Relaxed point defects in Ag2Te3S (P21/c)

Each is one defect in a periodic cell, named by the atoms that it adds and removes. Nearby atoms may have rearranged, and its site needn't be the most stable one. Unless it was free, the lattice is the bulk crystal's, which may come from another functional.

One Ag vacancy (Ag15S8Te24, charge +1), loosely relaxed in r2SCAN:
47
Lattice="8.1257 -7.2484 -0.0454 8.1257 7.2484 -0.0454 -0.2803 0 12.6674" pbc="T T T"
Te 13.838 -1.36 0.323
Te 8.584 -1.665 0.43
Te 8.639 5.787 0.428
Te 5.689 -1.405 0.51
Ag 10.985 2.731 1.715
Ag 10.957 -4.399 1.759
Ag 7.178 2.459 2.048
Ag 7.237 -4.809 2.132
S 8.988 4.303 2.28
S 8.957 -2.895 2.444
Te 5.102 4.328 2.51
Te 5.063 -3.035 2.604
Te 2.864 0.643 3.609
Te 11 0.657 3.684
S 7.074 0.733 3.899
S 15.242 0.654 3.875
Ag 8.898 6.036 4.12
Ag 8.863 -1.111 4.228
Ag 13.213 -0.874 4.42
Ag 5.079 -0.857 4.469
Te 7.509 -5.164 5.802
Te 2.311 2.148 5.804
Te 7.46 2.167 5.786
Te 10.397 2.325 5.751
Te 5.608 -2.23 6.817
Te 5.515 5.02 6.832
Te 8.464 5.121 6.782
Te 8.554 -2.108 6.851
Ag 10.821 0.906 8.078
Ag 2.824 0.799 8.177
Ag 7.139 -6.093 8.495
Ag 7.2 1.181 8.455
S 0.762 -0.737 8.736
S 8.92 -0.686 8.694
Te 13.059 -0.598 8.864
Te 5.048 -0.669 8.957
Te 10.693 -4.181 9.835
Te 10.884 2.968 10.054
S 7.058 -4.267 10.211
S 6.928 2.905 10.273
Ag 8.722 4.748 10.508
Ag 5.04 -2.827 10.826
Ag 4.826 4.399 10.764
Te 7.384 -5.665 12.097
Te 10.24 1.272 12.095
Te 7.319 1.408 12.121
Te 2.205 1.537 12.055

One Ag vacancy (Ag15S8Te24, charge -1), loosely relaxed in r2SCAN:
47
Lattice="8.1257 -7.2484 -0.0454 8.1257 7.2484 -0.0454 -0.2803 0 12.6674" pbc="T T T"
Te 13.756 -1.41 0.323
Te 8.601 -1.64 0.408
Te 5.684 -1.405 0.407
Te 8.588 5.824 0.431
Ag 10.975 2.766 1.75
Ag 10.919 -4.421 1.816
Ag 7.208 2.444 2.017
Ag 7.208 -4.786 2.078
S 8.963 4.335 2.294
Te 5.063 -2.993 2.55
S 8.93 -2.86 2.461
Te 5.084 4.256 2.535
Te 2.884 0.627 3.689
Te 11.02 0.65 3.668
S 7.122 0.738 3.895
S 15.246 0.705 3.857
Ag 8.892 6.067 4.136
Ag 8.911 -1.116 4.306
Ag 13.234 -0.874 4.373
Ag 5.115 -0.848 4.432
Te 7.495 -5.124 5.814
Te 7.502 2.183 5.78
Te 10.452 2.29 5.774
Te 2.32 2.179 5.883
Te 5.552 -2.237 6.754
Te 5.517 5.002 6.76
Te 8.474 5.111 6.771
Te 8.529 -2.148 6.867
Ag 10.785 0.902 8.123
Ag 2.768 0.835 8.239
Ag 7.04 -6.098 8.437
Ag 7.165 1.171 8.418
S 0.712 -0.733 8.732
S 8.874 -0.705 8.716
Te 13.033 -0.634 8.836
Te 5.004 -0.639 8.906
Te 10.719 -4.229 9.961
Te 10.911 3.01 10.031
S 7.148 -4.297 10.183
S 6.977 2.898 10.254
Ag 8.746 4.769 10.535
Ag 5.118 -2.835 10.735
Ag 4.872 4.391 10.741
Te 7.352 -5.701 12.104
Te 10.308 1.345 12.119
Te 7.361 1.398 12.123
Te 2.206 1.44 12.183

One Te vacancy (Ag16S8Te23, charge +2), loosely relaxed in r2SCAN:
47
Lattice="8.1257 -7.2484 -0.0454 8.1257 7.2484 -0.0454 -0.2803 0 12.6674" pbc="T T T"
Te 5.585 -1.356 0.447
Te 8.467 5.784 0.421
Te 8.528 -1.42 0.515
Te 13.624 -1.305 0.654
Ag 10.916 -4.602 1.725
Ag 10.928 2.737 1.782
Ag 7.206 -4.703 2.143
Ag 7.103 2.467 2.081
S 8.918 4.314 2.25
S 9.008 -2.91 2.338
Te 5.016 -2.999 2.542
Te 4.97 4.181 2.679
Te 2.953 0.607 3.741
Te 11.031 0.678 3.709
S 7.192 0.667 3.854
S 15.226 0.729 3.85
Ag 8.827 6.125 3.995
Ag 8.982 -1.181 4.19
Ag 5.22 -0.877 4.418
Ag 13.233 -0.847 4.473
Te 7.504 2.116 5.731
Te 7.566 -5.122 5.793
Te 10.425 2.305 5.8
Te 2.389 2.112 5.921
Te 8.389 5.113 6.702
Te 5.638 -2.259 6.754
Te 8.552 -2.152 6.784
Te 5.483 5.01 6.841
Ag 2.816 0.204 7.826
Ag 10.839 0.997 8.17
Ag 7.181 1.145 8.323
Ag 7.118 -6.068 8.365
S 0.688 -0.752 8.677
S 8.957 -0.724 8.672
Te 5.124 -0.689 8.925
Te 13.102 -0.551 8.868
Te 10.895 3.026 10.095
S 7.097 -4.319 10.15
S 6.861 2.82 10.201
Ag 8.666 4.688 10.394
Ag 8.335 -2.185 10.539
Ag 5.102 -2.84 10.812
Ag 5.743 4.942 10.878
Te 7.427 -5.658 12.139
Te 10.212 1.359 12.146
Te 2.031 1.163 12.218
Te 7.279 1.485 12.157

One Te vacancy (Ag16S8Te23, charge -2), relaxed in r2SCAN:
47
Lattice="8.1257 -7.2484 -0.0454 8.1257 7.2484 -0.0454 -0.2803 0 12.6674" pbc="T T T"
Te 8.553 -1.517 0.373
Te 13.864 -1.481 0.354
Te 5.631 -1.28 0.447
Te 8.617 5.959 0.54
Ag 11.014 -4.444 1.217
Ag 11.031 2.795 1.798
Ag 7.109 -4.855 1.902
Ag 7.361 2.447 2.043
S 8.964 -3.076 2.194
S 9.071 4.407 2.336
Te 5.114 4.097 2.514
Te 5.118 -2.894 2.603
Te 11.014 0.544 3.579
S 15.289 0.684 3.797
Te 2.892 0.843 3.763
S 7.208 0.678 3.91
Ag 8.891 -1.327 4.067
Ag 9.054 6.114 4.247
Ag 13.287 -0.927 4.296
Ag 5.038 -0.746 4.462
Te 7.413 -5.147 5.776
Te 7.644 2.078 5.816
Te 10.581 2.084 5.804
Te 10.325 -5.01 5.983
Te 5.529 4.988 6.725
Te 8.412 -2.233 6.778
Te 5.427 -2.075 6.825
Te 8.51 5.093 6.817
Ag 10.84 0.727 8.209
Ag 7.057 -6.082 8.476
Ag 7.347 1.119 8.509
Ag 2.49 1.11 8.733
S 8.902 -0.951 8.757
S 0.663 -0.727 8.77
Te 13.097 -0.795 8.913
Te 4.94 -0.358 8.891
Te 10.87 3.122 9.873
S 6.735 -4.292 10.195
S 7.082 2.914 10.276
Ag 8.886 -2.855 10.625
Ag 4.922 -2.518 10.689
Ag 8.741 4.86 10.711
Ag 4.876 4.248 10.762
Te 2.76 2.543 11.115
Te 10.805 1.476 12.043
Te 14.236 1.468 11.999
Te 7.655 1.475 12.152

One Te vacancy (Ag16S8Te23, charge -4), relaxed in r2SCAN:
47
Lattice="8.1257 -7.2484 -0.0454 8.1257 7.2484 -0.0454 -0.2803 0 12.6674" pbc="T T T"
Te 13.884 -1.468 0.3
Te 8.501 -1.544 0.363
Te 5.58 -1.357 0.361
Te 8.679 5.995 0.505
Ag 10.916 -4.538 1.385
Ag 11.023 2.82 1.85
Ag 7.072 -4.893 1.96
Ag 7.507 2.399 2.028
S 8.888 -3.043 2.232
Te 5.183 4.018 2.371
S 9.101 4.504 2.354
Te 5.115 -2.794 2.653
Te 11.039 0.461 3.504
S 15.21 0.578 3.817
Te 2.905 1.039 3.838
Ag 8.809 -1.254 4.139
S 7.239 0.84 4.05
Ag 13.305 -1.128 4.252
Ag 9.121 6.226 4.359
Ag 5.104 -0.578 4.456
Te 7.201 -5.152 5.765
Te 10.827 2.026 5.753
Te 7.785 2.469 5.826
Te 10.28 -4.576 5.985
Te 5 4.476 6.502
Te 8.137 -2.189 6.789
Te 5.005 -1.923 6.874
Te 9.625 5.133 6.871
Ag 10.837 0.582 8.151
Ag 15.032 0.874 8.23
Ag 7.35 1.307 8.332
Ag 2.499 1.406 8.633
Te 13.031 -1.105 8.682
S 8.783 -0.919 8.755
S 0.893 -0.632 8.752
Te 4.919 -0.132 8.937
Te 10.881 3.043 9.722
S 6.716 -4.415 10.035
S 7.138 2.962 10.311
Ag 4.949 -2.538 10.489
Ag 8.828 -2.883 10.569
Ag 8.83 4.922 10.627
Ag 4.866 4.165 10.755
Te 2.702 2.565 11.239
Te 14.275 1.502 11.967
Te 10.984 1.563 12.034
Te 7.776 1.463 12.127

One Te vacancy (Ag16S8Te23, charge +1, atomic moments summing to 0.7 μB), loosely relaxed in r2SCAN:
47
Lattice="8.1257 -7.2484 -0.0454 8.1257 7.2484 -0.0454 -0.2803 0 12.6674" pbc="T T T"
Te 5.567 -1.386 0.458
Te 8.518 -1.433 0.498
Te 8.557 5.815 0.513
Te 13.731 -1.275 0.596
Ag 10.954 -4.576 1.642
Ag 10.92 2.758 1.801
Ag 7.267 -4.747 2.103
Ag 7.107 2.478 2.079
S 9.024 -2.907 2.327
S 8.918 4.3 2.349
Te 5.06 -3.052 2.557
Te 4.981 4.22 2.613
Te 2.912 0.634 3.716
Te 11.022 0.654 3.697
S 7.154 0.665 3.855
S 15.252 0.726 3.864
Ag 8.856 6.094 4.124
Ag 8.949 -1.185 4.185
Ag 5.147 -0.881 4.403
Ag 13.239 -0.847 4.452
Te 7.486 2.105 5.741
Te 7.57 -5.109 5.798
Te 10.415 2.287 5.789
Te 2.404 2.108 5.938
Te 5.616 -2.244 6.747
Te 8.53 -2.156 6.776
Te 5.457 4.998 6.816
Te 8.378 5.071 6.76
Ag 2.792 0.211 7.856
Ag 10.821 0.999 8.17
Ag 7.124 -6.091 8.347
Ag 7.147 1.139 8.33
S 8.929 -0.728 8.673
S 8.793 6.467 8.679
Te 13.075 -0.542 8.839
Te 5.098 -0.716 8.945
Te 10.843 3.045 10.081
S 7.053 -4.358 10.155
S 6.869 2.832 10.206
Ag 8.297 -2.219 10.518
Ag 8.65 4.761 10.569
Ag 5.069 -2.875 10.824
Ag 5.664 4.918 10.817
Te 2.196 1.362 11.997
Te 7.58 -5.685 12.131
Te 10.213 1.388 12.156
Te 7.279 1.481 12.154

One Te vacancy (Ag16S8Te23, charge -3, atomic moments summing to 0.7 μB), loosely relaxed in r2SCAN:
47
Lattice="8.1257 -7.2484 -0.0454 8.1257 7.2484 -0.0454 -0.2803 0 12.6674" pbc="T T T"
Te 14.061 -1.179 0.196
Te 8.397 -1.555 0.336
Te 5.454 -1.479 0.346
Te 8.828 5.903 0.494
Ag 10.833 -4.467 1.426
Ag 10.998 2.753 1.906
Ag 7.124 -4.851 2.088
Ag 7.304 2.454 2.07
Te 5.099 4.214 2.146
S 8.867 -2.899 2.267
S 9.039 4.429 2.399
Te 5.069 -2.869 2.685
Te 11.06 0.398 3.587
S 15.167 0.565 3.846
Te 2.864 1.017 3.786
S 7.141 0.904 4.068
Ag 13.332 -1.234 4.249
Ag 8.753 -1.132 4.212
Ag 9.066 6.197 4.333
Ag 5.076 -0.594 4.487
Te 10.873 2.139 5.716
Te 7.215 -5.201 5.804
Te 7.755 2.54 5.844
Te 10.27 -4.688 5.976
Te 5.026 4.348 6.469
Te 8.124 -2.21 6.77
Te 5.007 -1.973 6.898
Te 9.618 5.152 6.856
Ag 10.801 0.641 8.03
Ag 15.028 0.797 8.269
Ag 7.236 1.336 8.313
Te 12.967 -1.094 8.529
S 8.761 -0.822 8.66
Ag 2.561 1.359 8.724
S 0.917 -0.645 8.779
Te 4.925 -0.273 9.016
Te 10.868 2.846 9.879
S 6.847 -4.493 10.026
S 7.117 2.996 10.308
Ag 8.933 -2.668 10.411
Ag 4.984 -2.777 10.527
Ag 8.918 4.846 10.56
Ag 4.934 4.386 10.74
Te 10.875 -4.48 11.096
Te 7.338 -5.716 12.068
Te 7.46 1.453 12.13
Te 10.436 1.408 12.167

One S vacancy (Ag16S7Te24, charge +2), relaxed in r2SCAN:
47
Lattice="8.1257 -7.2484 -0.0454 8.1257 7.2484 -0.0454 -0.2803 0 12.6674" pbc="T T T"
Te 8.549 -2.01 0.159
Te 8.374 0.772 0.157
Te 5.581 -1.468 0.329
Te 8.579 5.828 0.445
Te 13.73 -1.234 0.461
Ag 10.983 -4.45 1.811
Ag 11.121 2.875 1.922
Ag 7.252 -4.798 2.127
S 8.965 -2.808 2.348
S 9.041 4.365 2.302
Ag 7.286 2.643 2.406
Te 5.208 -2.876 2.595
Te 5.048 4.311 2.569
Te 2.849 0.635 3.698
Te 11.048 0.704 3.741
S 15.224 0.706 3.869
S 7.044 0.75 3.986
Ag 8.896 -1.002 4.111
Ag 8.861 6.088 4.184
Ag 13.231 -0.863 4.455
Ag 5.05 -0.798 4.504
Te 7.496 -5.092 5.788
Te 10.435 -4.978 5.758
Te 7.422 2.236 5.835
Te 10.377 2.402 5.774
Te 8.433 -2.156 6.645
Te 5.482 -2.301 6.743
Te 13.59 -2.215 6.794
Te 8.401 5.172 6.833
Ag 6.859 0.736 7.989
Ag 2.691 0.791 8.041
Ag 10.772 0.928 7.997
Ag 7.077 -6.008 8.401
S 8.866 -0.714 8.553
S 0.671 -0.655 8.771
Te 13.01 -0.444 8.789
Te 4.807 -0.765 8.906
Ag 8.925 -2.76 9.915
Te 10.635 2.861 10.035
Te 2.975 2.831 10.051
S 6.96 -4.278 10.223
Ag 9.111 5.023 10.648
Ag 4.756 -2.932 10.731
Ag 12.492 -2.235 10.81
Te 7.386 -5.693 12.135
Te 2.191 1.378 12.225
Te 10.765 1.329 12.339

One interstitial Ag atom (Ag17S8Te24, charge +1), loosely relaxed in r2SCAN:
49
Lattice="8.1257 -7.2484 -0.0454 8.1257 7.2484 -0.0454 -0.2803 0 12.6674" pbc="T T T"
Te 13.83 -1.249 0.32
Te 5.646 -1.362 0.384
Te 8.592 -1.443 0.391
Te 8.616 5.813 0.431
Ag 10.738 -4.59 1.764
Ag 11.039 2.756 1.755
Ag 7.105 2.396 1.87
Ag 7.231 -4.746 2.066
S 8.962 -2.846 2.31
Te 4.884 4.288 2.348
S 9.017 4.364 2.333
Te 5.091 -2.962 2.523
Te 11.034 0.634 3.647
Te 3.016 0.714 3.748
S 7.163 0.723 3.816
S 15.277 0.728 3.812
Ag 7.038 4.239 4.094
Ag 8.921 -1.152 4.18
Ag 9.05 6.214 4.167
Ag 5.207 -0.872 4.411
Ag 13.253 -0.855 4.372
Te 10.5 2.302 5.739
Te 7.504 -5.099 5.77
Te 10.44 -4.948 5.833
Te 7.555 2.069 5.769
Te 5.518 -2.25 6.744
Te 8.465 -2.137 6.748
Te 13.655 -2.172 6.767
Te 8.512 5.19 6.821
Ag 10.831 0.941 8.075
Ag 2.729 0.906 8.181
Ag 7.063 -6.033 8.389
Ag 7.073 1.129 8.547
S 8.865 -0.677 8.617
S 0.721 -0.634 8.768
Te 13.048 -0.526 8.845
Te 4.926 -0.622 8.863
Te 10.905 -4.207 10.006
Te 10.862 3.032 9.987
S 7.002 -4.283 10.202
S 6.97 3.006 10.199
Ag 8.782 -2.42 10.46
Ag 8.766 4.833 10.501
Ag 4.972 -2.756 10.737
Ag 4.964 4.577 10.749
Te 7.343 1.485 12.026
Te 7.362 -5.696 12.104
Te 2.179 1.353 12.099
Te 10.293 1.408 12.1

One interstitial Ag atom (Ag17S8Te24, charge +3), loosely relaxed in r2SCAN:
49
Lattice="8.1257 -7.2484 -0.0454 8.1257 7.2484 -0.0454 -0.2803 0 12.6674" pbc="T T T"
Te 13.778 -1.386 0.307
Te 8.596 5.987 0.28
Te 5.574 -1.528 0.47
Te 8.553 -1.508 0.514
Ag 10.94 2.745 1.844
Ag 7.169 -4.769 1.915
Ag 11.221 -4.412 2.051
Ag 7.481 2.526 2.07
S 9.096 4.542 2.128
S 9.034 -2.966 2.395
Te 5.352 4.354 2.593
Te 5.056 -3.003 2.671
Te 11.079 0.639 3.733
Te 2.894 0.615 3.805
S 7.193 0.733 3.826
S 15.253 0.8 3.788
Ag 8.796 6.134 4.066
Ag 8.944 -1.14 4.205
Ag 5.204 -0.779 4.478
Ag 13.361 -0.797 4.465
Te 7.509 -5.051 5.732
Te 10.431 -4.987 5.838
Te 7.537 2.13 5.751
Te 10.451 2.28 5.791
Te 8.436 -2.127 6.819
Te 5.49 4.956 6.806
Te 8.412 5.143 6.751
Te 5.519 -2.147 6.863
Ag 10.796 0.883 8.139
Ag 2.654 0.827 8.206
Ag 7.027 -6.037 8.297
Ag 7.146 1.205 8.38
S 0.625 -0.677 8.689
S 8.852 -0.736 8.733
Te 13.062 -0.577 8.811
Te 4.964 -0.535 8.971
S 6.845 -4.296 10.07
Te 10.755 2.93 10.106
Te 10.873 -4.458 10.211
S 6.879 2.907 10.238
Ag 8.668 4.769 10.397
Ag 8.675 -2.502 10.473
Ag 4.885 4.503 10.63
Ag 4.915 -2.797 10.698
Te 6.699 -5.807 12
Te 7.173 1.475 12.118
Te 10.164 1.307 12.212
Ag 9.087 -4.386 12.542
Te 3.257 1.2 12.501

One interstitial Ag atom (Ag17S8Te24, charge -1), loosely relaxed in r2SCAN:
49
Lattice="8.1257 -7.2484 -0.0454 8.1257 7.2484 -0.0454 -0.2803 0 12.6674" pbc="T T T"
Te 13.407 -1.006 0.29
Te 5.395 -1.574 0.524
Te 8.512 -1.374 0.456
Te 9.106 5.869 0.501
Ag 5.043 1.265 0.86
Ag 10.911 -4.467 1.686
Ag 11.032 2.612 1.86
Ag 7.217 -4.88 1.96
Ag 7.177 2.716 2.023
S 8.922 -2.929 2.266
S 9.123 4.284 2.368
Te 4.978 4.398 2.42
Te 5.12 -3.152 2.716
Te 2.874 0.633 3.666
Te 10.998 0.49 3.764
S 7.114 0.791 3.834
S 15.315 0.687 3.876
Ag 8.793 -1.222 4.141
Ag 8.918 6.01 4.181
Ag 13.328 -0.881 4.408
Ag 5.139 -0.827 4.43
Te 7.577 -5.129 5.812
Te 7.5 2.123 5.799
Te 10.434 2.186 5.819
Te 2.395 2.203 5.857
Te 5.459 -2.174 6.808
Te 8.401 -2.137 6.797
Te 5.584 4.995 6.78
Te 8.523 5.086 6.837
Ag 10.788 0.843 8.168
Ag 2.702 0.896 8.261
Ag 7.197 -6.041 8.471
Ag 7.092 1.201 8.502
S 8.798 -0.736 8.706
S 0.763 -0.777 8.808
Te 13.121 -0.541 8.771
Te 4.953 -0.623 8.992
Te 10.896 -4.087 9.973
Te 10.857 2.823 10.133
S 6.915 3.003 10.263
S 6.979 -4.379 10.355
Ag 8.696 -2.481 10.622
Ag 4.929 -2.845 10.726
Ag 8.824 4.715 10.674
Ag 5.014 4.648 10.78
Te 7.193 -6.042 12.149
Te 2.395 1.28 12.051
Te 7.222 1.502 12.153
Te 10.562 1.084 12.271

One interstitial Ag atom (Ag17S8Te24, charge -3), relaxed in r2SCAN:
49
Lattice="8.1257 -7.2484 -0.0454 8.1257 7.2484 -0.0454 -0.2803 0 12.6674" pbc="T T T"
Te 13.515 -1.011 0.258
Te 5.379 -1.574 0.44
Te 8.548 -1.338 0.492
Te 8.954 5.832 0.467
Ag 4.932 1.092 1.27
Ag 10.888 -4.418 1.778
Ag 10.872 2.593 1.873
Ag 7.237 -4.926 1.999
Ag 7.153 2.672 2.077
S 8.907 -2.911 2.316
S 9.048 4.343 2.403
Te 4.992 4.466 2.424
Te 5.079 -3.222 2.582
Te 3.082 0.593 3.717
Te 10.988 0.553 3.839
S 7.118 0.714 3.869
S 15.303 0.741 3.954
Ag 8.978 6.177 4.212
Ag 8.859 -1.259 4.315
Ag 13.344 -0.843 4.42
Ag 5.301 -1.036 4.455
Te 7.257 -4.777 5.796
Te 7.375 2.113 5.818
Te 2.941 2.432 5.815
Te 10.421 2.331 5.855
Te 5.061 -2.561 6.712
Te 9.005 -2.397 6.829
Te 5.516 4.985 6.792
Te 8.543 5.108 6.814
Ag 2.622 0.989 8.145
Ag 10.786 0.91 8.171
Ag 7.205 -5.949 8.297
Ag 6.986 0.995 8.42
S 8.878 -0.74 8.663
Te 13.153 -0.465 8.75
S 0.756 -0.725 8.773
Te 4.815 -0.722 8.792
Te 10.896 -4.123 10.015
Te 10.842 2.829 10.201
S 6.852 2.899 10.198
S 7.032 -4.336 10.308
Ag 4.954 -2.824 10.614
Ag 8.744 -2.394 10.617
Ag 8.735 4.675 10.598
Ag 5.026 4.663 10.71
Te 7.285 -5.956 12.117
Te 2.394 1.343 12.122
Te 7.05 1.478 12.168
Te 10.58 1.019 12.297

One interstitial Ag atom (Ag17S8Te24, charge +2, atomic moments summing to 0.7 μB), loosely relaxed in r2SCAN:
49
Lattice="8.1257 -7.2484 -0.0454 8.1257 7.2484 -0.0454 -0.2803 0 12.6674" pbc="T T T"
Te 13.756 -1.409 0.333
Te 8.593 5.965 0.321
Te 5.574 -1.5 0.484
Te 8.584 -1.46 0.492
Ag 10.946 2.752 1.789
Ag 7.206 -4.762 1.915
Ag 3.117 2.788 2.021
Ag 7.432 2.508 2.079
S 9.069 4.501 2.172
S 9.074 -2.947 2.362
Te 5.312 4.352 2.628
Te 5.062 -3.043 2.654
Te 11.055 0.644 3.698
Te 2.89 0.6 3.794
S 15.264 0.796 3.792
S 7.169 0.726 3.852
Ag 8.807 6.109 4.11
Ag 8.937 -1.157 4.208
Ag 5.176 -0.821 4.465
Ag 13.33 -0.763 4.463
Te 7.517 -5.046 5.738
Te 10.446 -4.988 5.833
Te 7.502 2.124 5.784
Te 10.432 2.279 5.803
Te 5.535 -2.198 6.816
Te 8.464 -2.15 6.824
Te 5.487 5.012 6.813
Te 8.42 5.122 6.772
Ag 2.663 0.849 8.2
Ag 10.802 0.888 8.151
Ag 7.044 -6.016 8.325
Ag 7.122 1.164 8.414
S 0.649 -0.67 8.689
S 8.862 -0.745 8.736
Te 13.079 -0.548 8.838
Te 4.942 -0.568 8.923
S 6.804 -4.285 10.117
Te 10.765 2.968 10.094
Te 10.875 -4.41 10.17
S 6.911 2.928 10.22
Ag 8.679 4.81 10.437
Ag 8.682 -2.505 10.501
Ag 4.905 4.514 10.614
Ag 4.874 -2.739 10.718
Te 6.731 -5.836 12.016
Te 7.19 1.494 12.11
Te 10.179 1.318 12.159
Te 3.246 1.176 12.416
Ag 9.079 -4.388 12.559

One interstitial Ag atom (Ag17S8Te24, charge -2, atomic moments summing to 0.7 μB), loosely relaxed in r2SCAN:
49
Lattice="8.1257 -7.2484 -0.0454 8.1257 7.2484 -0.0454 -0.2803 0 12.6674" pbc="T T T"
Te 13.409 -1.084 0.42
Te 5.45 -1.53 0.531
Te 8.572 -1.322 0.455
Te 9.052 5.939 0.514
Ag 5.108 1.343 0.623
Ag 10.944 -4.513 1.652
Ag 11.033 2.596 1.816
Ag 7.219 -4.853 1.926
Ag 7.219 2.659 2.018
S 8.951 -2.933 2.238
S 9.144 4.29 2.332
Te 5.011 4.268 2.541
Te 5.114 -3.137 2.715
Te 10.976 0.491 3.748
Te 2.848 0.626 3.682
S 15.321 0.69 3.851
S 7.125 0.758 3.855
Ag 8.788 -1.265 4.145
Ag 8.922 5.985 4.185
Ag 13.319 -0.86 4.394
Ag 5.115 -0.831 4.415
Te 7.548 -5.139 5.802
Te 7.491 2.114 5.804
Te 10.434 2.176 5.846
Te 2.375 2.201 5.87
Te 5.43 -2.154 6.808
Te 8.384 -2.16 6.807
Te 5.556 5.024 6.785
Te 8.509 5.076 6.846
Ag 10.788 0.854 8.214
Ag 2.686 0.912 8.282
Ag 7.196 -6.049 8.474
Ag 7.084 1.206 8.512
S 8.784 -0.741 8.701
S 0.758 -0.778 8.808
Te 13.116 -0.556 8.826
Te 4.943 -0.603 8.994
Te 10.88 -4.062 9.964
Te 10.848 2.868 10.142
S 6.877 3.042 10.216
S 6.932 -4.356 10.321
Ag 8.685 -2.484 10.652
Ag 8.802 4.718 10.726
Ag 4.911 -2.811 10.754
Ag 4.973 4.65 10.861
Te 2.426 1.245 12.012
Te 6.964 -6.041 12.119
Te 7.297 1.549 12.117
Te 10.874 1.018 12.243

One interstitial Te atom (Ag16S8Te25, charge +2), relaxed in r2SCAN:
49
Lattice="8.1257 -7.2484 -0.0454 8.1257 7.2484 -0.0454 -0.2803 0 12.6674" pbc="T T T"
Te 8.749 -1.521 0.405
Te 5.819 -1.387 0.372
Te 8.921 5.688 0.434
Te 14.205 -0.833 0.603
Te 4.432 3.035 0.703
Ag 11.079 2.705 1.681
Ag 10.152 -5.062 1.792
Ag 7.025 2.505 1.892
Ag 7.321 -4.752 2.246
S 8.995 4.17 2.253
Te 5.146 -3.029 2.443
S 9.07 -2.822 2.384
Te 5.476 4.907 2.803
Te 2.667 0.248 3.642
Te 10.862 0.772 3.714
S 6.995 0.811 3.784
S 15.165 0.733 3.978
Ag 8.494 5.853 4.127
Ag 8.75 -1.047 4.166
Ag 5.134 -0.875 4.295
Ag 13.013 -0.349 4.964
Te 2.415 2.046 5.674
Te 7.316 2.092 5.793
Te 7.62 -5.072 5.858
Te 10.21 2.339 5.856
Te 5.594 -2.236 6.633
Te 8.499 -2.062 6.757
Te 8.187 4.996 6.79
Te 13.355 -2.153 6.983
Ag 2.706 0.61 7.981
Ag 10.784 0.942 8.163
Ag 7.132 -6.119 8.447
Ag 6.989 1.189 8.485
S 8.79 6.456 8.625
S 8.821 -0.654 8.667
Te 4.976 -0.736 8.81
Te 13.001 -0.527 9.136
Te 11.067 -4.219 9.636
Te 10.975 3.096 10.015
S 7.163 -4.302 10.188
S 6.932 2.954 10.29
Ag 8.956 -2.458 10.422
Ag 8.758 4.739 10.474
Ag 5.145 -2.788 10.748
Ag 12.963 -2.543 11.12
Te 2.55 1.167 11.579
Te 10.452 1.313 12.024
Te 7.718 -5.597 12.107
Te 7.523 1.442 12.059

One interstitial Te atom (Ag16S8Te25, charge +4), loosely relaxed in r2SCAN:
49
Lattice="8.1257 -7.2484 -0.0454 8.1257 7.2484 -0.0454 -0.2803 0 12.6674" pbc="T T T"
Te 13.912 -1.794 0.249
Te 8.486 -1.582 0.463
Te 8.741 5.684 0.481
Te 5.581 -1.44 0.613
Te 13.124 0.845 1.487
Ag 11.008 -4.427 1.763
Ag 10.97 2.673 1.824
Ag 7.214 -4.828 2.073
Ag 7.303 2.348 2.058
S 8.906 -3.006 2.36
S 9.059 4.232 2.366
Te 5.177 4.167 2.59
Te 5.046 -3.016 2.741
Te 2.935 0.689 3.703
Te 10.791 0.514 3.895
S 7.043 0.69 3.93
S 7.376 -6.527 4.049
Ag 13.345 -0.649 4.149
Ag 8.62 -1.316 4.195
Ag 9.056 6.025 4.16
Ag 5.056 -0.773 4.674
Te 7.333 2.136 5.807
Te 7.687 -5.104 5.943
Te 2.463 2.248 5.878
Te 10.249 2.218 5.937
Te 13.644 -2.056 6.587
Te 8.42 5.12 6.773
Te 5.521 -2.319 6.879
Te 8.447 -2.16 6.866
Ag 2.809 0.79 8.17
Ag 10.757 0.834 8.235
Ag 7.026 1.113 8.395
Ag 7.253 -6.116 8.571
S 0.795 -0.766 8.706
S 8.806 -0.713 8.749
Te 13.106 -0.538 8.776
Te 4.965 -0.723 9.009
Te 10.76 -4.213 9.867
Te 10.789 2.988 10.047
S 6.936 2.877 10.189
S 6.903 -4.404 10.359
Ag 8.539 -2.516 10.442
Ag 4.972 4.429 10.365
Ag 8.618 4.763 10.474
Ag 4.889 -2.814 10.902
Te 10.104 1.276 12.063
Te 2.357 1.445 12.089
Te 7.17 1.435 12.087
Te 7.55 -5.838 12.157

One interstitial Te atom (Ag16S8Te25, charge -2), relaxed in r2SCAN:
49
Lattice="8.1257 -7.2484 -0.0454 8.1257 7.2484 -0.0454 -0.2803 0 12.6674" pbc="T T T"
Te 5.942 -1.842 0.362
Te 9.922 -1.411 0.517
Te 8.301 5.853 0.458
Te 13.255 -1.493 0.552
Te 4.998 0.754 0.599
Ag 10.927 2.878 1.7
Ag 7.198 -4.648 1.906
Ag 10.888 -4.625 1.947
Ag 7.212 2.351 1.943
S 9.098 -2.862 2.334
S 8.871 4.325 2.27
Te 5.008 -2.999 2.684
Te 5.058 4.094 2.771
Te 10.876 0.656 3.503
S 15.245 0.771 3.751
Te 2.849 0.515 3.885
S 7.16 0.727 3.987
Ag 8.788 6.029 4.115
Ag 8.828 -1.239 4.233
Ag 13.162 -0.722 4.322
Ag 5.192 -0.86 4.464
Te 7.396 -5.131 5.766
Te 10.577 2.11 5.807
Te 7.607 2.193 5.832
Te 10.329 -5.038 5.88
Te 13.555 -2.096 6.695
Te 5.488 -2.213 6.831
Te 8.377 5.138 6.778
Te 8.438 -2.185 6.854
Ag 10.885 0.723 8.169
Ag 2.635 0.849 8.237
Ag 7.15 1.232 8.406
Ag 7.031 -6.006 8.483
S 8.823 -0.755 8.747
S 0.62 -0.695 8.731
Te 4.957 -0.479 8.886
Te 13.115 -0.697 9.014
Te 10.738 3.156 9.74
Te 10.839 -4.383 10.103
S 6.908 -4.148 10.17
S 6.977 2.845 10.336
Ag 4.794 -2.691 10.593
Ag 8.596 4.857 10.617
Ag 8.866 -2.448 10.724
Ag 4.941 4.349 10.906
Te 6.849 -5.729 12.033
Te 10.714 1.54 11.977
Te 7.687 1.299 12.079
Te 1.921 1.24 12.274
